Relaxed surfaces of Ti3CSe (Cmcm)

Miller indices refer to the conventional cell with roughly a = 3.3 Å, b = 10.2 Å, c = 8.2 Å. A slab's termination, or an adsorbate's site, needn't be the most stable one. Unless it was free, the lattice is the bulk crystal's, which may come from another functional.

A (010) slab (12 C, 12 Se and 36 Ti atoms), relaxed in r2SCAN:
60
Lattice="6.488 0 0 0 8.0249 0 0 0 30.7797" pbc="T T F"
Se 0.003 2.006 7.398
Se 4.889 6.019 7.609
Ti 4.911 0.436 8.815
Ti 4.911 3.577 8.815
Ti 1.572 0.496 8.858
Ti 1.572 3.517 8.858
Ti 3.221 6.019 9.524
Ti 0.041 6.019 9.57
C 3.246 4.016 10.05
C 3.246 8.021 10.05
C 0 0.003 10.11
C 0 4.009 10.11
Ti 3.261 2.006 10.643
Ti 6.472 2.006 10.758
Ti 1.639 4.431 11.459
Ti 4.853 4.443 11.455
Ti 1.639 7.607 11.459
Ti 4.853 7.594 11.455
Se 1.637 2.006 12.676
Se 4.849 2.006 12.678
Se 0.002 6.019 12.795
Se 3.245 6.019 12.81
Ti 6.487 0.452 14.049
Ti 6.487 3.56 14.049
Ti 3.244 0.449 14.053
Ti 3.244 3.564 14.053
Ti 1.618 6.019 14.799
Ti 4.872 6.019 14.797
C 1.62 0 15.39
C 4.868 0 15.389
C 1.62 4.013 15.39
C 4.868 4.012 15.389
Ti 1.616 2.006 15.983
Ti 4.87 2.006 15.981
Ti 0.001 4.465 16.731
Ti 3.244 4.461 16.726
Ti 0.001 7.573 16.731
Ti 3.244 7.576 16.726
Se 3.243 2.006 17.97
Se 6.485 2.006 17.985
Se 1.639 6.019 18.102
Se 4.851 6.019 18.103
Ti 1.635 0.431 19.325
Ti 4.849 0.418 19.321
Ti 1.635 3.582 19.325
Ti 4.849 3.594 19.321
Ti 0.016 6.019 20.022
Ti 3.227 6.019 20.137
C 3.242 0.004 20.73
C 0 4.016 20.669
C 3.242 4.009 20.73
C 0 8.022 20.669
Ti 6.447 2.006 21.21
Ti 3.267 2.006 21.256
Ti 4.916 4.508 21.922
Ti 4.916 7.529 21.922
Ti 1.577 4.448 21.964
Ti 1.577 7.589 21.964
Se 1.599 2.006 23.171
Se 6.485 6.019 23.382
